Relaxed surfaces of OsGe2 (C2/m)

Miller indices refer to the conventional cell with roughly a = 9.0 Å, b = 3.1 Å, c = 7.7 Å, beta = 119.2°. A slab's termination, or an adsorbate's site, needn't be the most stable one. Unless it was free, the lattice is the bulk crystal's, which may come from another functional.

A (20-1) slab (12 Ge and 6 Os atoms), relaxed in r2SCAN+rVV10:
18
Lattice="3.0999 0 0 1.5499 6.7529 0 0 0 26.0837" pbc="T T F"
Ge 3.1 0.825 7.171
Ge 1.551 3.904 7.376
Os 3.1 5.764 8.252
Os 1.55 1.802 9.127
Ge 3.1 3.669 9.625
Ge 1.55 6.632 10.005
Ge 1.55 1.559 11.659
Ge 3.1 4.445 11.921
Os 1.55 6.32 12.562
Os 3.1 2.392 13.522
Ge 1.55 4.267 14.162
Ge 1.55 0.4 14.425
Ge 3.1 2.08 16.079
Ge 1.55 5.043 16.459
Os 1.55 0.157 16.957
Os 1.549 2.948 17.832
Ge 3.099 4.808 18.708
Ge 3.099 1.134 18.913

A (10-1) slab (16 Ge and 8 Os atoms), relaxed in r2SCAN+rVV10:
24
Lattice="3.0999 0 0 0 8.5063 0 0 0 27.9843" pbc="T T F"
Ge 0 2.379 7.334
Ge 0 5.868 7.856
Os 1.55 4.107 8.563
Os 1.55 1.323 9.164
Ge 0 7.875 9.276
Ge 0 2.986 10.264
Ge 1.55 5.324 10.732
Ge 1.55 0.33 11.423
Os 0 6.963 11.899
Os 0 4.072 12.571
Ge 1.55 2.149 13.002
Ge 1.55 5.744 13.725
Ge 0 8.039 14.259
Ge 0 3.127 14.982
Os 1.55 1.205 15.413
Os 1.55 6.819 16.086
Ge 0 4.946 16.561
Ge 0 8.459 17.253
Ge 1.55 2.291 17.72
Ge 1.55 5.908 18.708
Os 0 3.953 18.821
Os 0 1.169 19.421
Ge 1.55 7.915 20.129
Ge 1.55 2.897 20.651

A (111) slab (20 Ge and 10 Os atoms), relaxed in r2SCAN+rVV10:
30
Lattice="4.7479 0 0 -2.2144 7.8942 0 0 0 25.2205" pbc="T T F"
Ge -1.595 6.114 6.952
Os 4.37 0.469 7.413
Ge 2.018 1.376 7.557
Ge -0.308 3.045 7.575
Ge 0.766 6.17 7.886
Os 2.121 4.034 8.054
Ge 2.337 7.728 9.675
Os 3.314 2.033 9.798
Ge 0.958 2.961 10.096
Ge -1.308 4.681 10.057
Os 1.067 5.633 10.47
Ge -0.17 7.794 10.554
Ge 3.578 1.434 12.163
Os 2.313 3.605 12.231
Ge -0.031 4.563 12.609
Ge 2.443 6.231 12.612
Os 0.099 7.189 12.99
Ge 1.049 1.466 13.058
Ge 2.583 3 14.666
Os 1.345 5.161 14.75
Ge 1.454 7.833 15.125
Ge -1.028 6.113 15.163
Os 1.313 0.867 15.422
Ge 0.076 3.066 15.546
Os 0.292 6.76 17.166
Ge 1.646 4.624 17.334
Ge -2.027 7.749 17.645
Ge 2.609 1.523 17.664
Os 0.257 2.43 17.807
Ge -0.74 4.68 18.268

A (110) slab (20 Ge and 10 Os atoms), relaxed in r2SCAN+rVV10:
30
Lattice="4.7479 0 0 -1.2025 6.8234 0 0 0 28.2077" pbc="T T F"
Ge 0.747 1.096 7.335
Ge -0.531 4.075 7.752
Os 3.172 1.799 8.025
Ge 1.83 3.794 8.593
Os 3.223 6.059 8.83
Ge 0.866 6.738 9.349
Ge -0.254 1.613 10.109
Os 2.113 2.36 10.789
Ge 3.384 4.601 10.765
Ge 0.855 4.319 11.628
Os 2.123 6.613 11.666
Ge 0.984 0.522 12.33
Ge 3.46 2.111 12.964
Os 1.114 2.858 13.666
Ge 2.376 5.15 13.673
Os 2.311 0.297 14.542
Ge -0.154 4.828 14.535
Ge -0.036 1.043 15.244
Ge 2.44 2.633 15.878
Os 0.099 3.365 16.541
Ge 1.367 5.659 16.579
Os 1.311 0.795 17.419
Ge 3.586 5.377 17.442
Ge 3.678 1.542 18.099
Ge 1.355 3.24 18.859
Os 3.747 3.919 19.377
Ge 0.392 6.184 19.615
Os 0.252 1.356 20.183
Ge 2.753 5.903 20.455
Ge 2.677 2.059 20.873
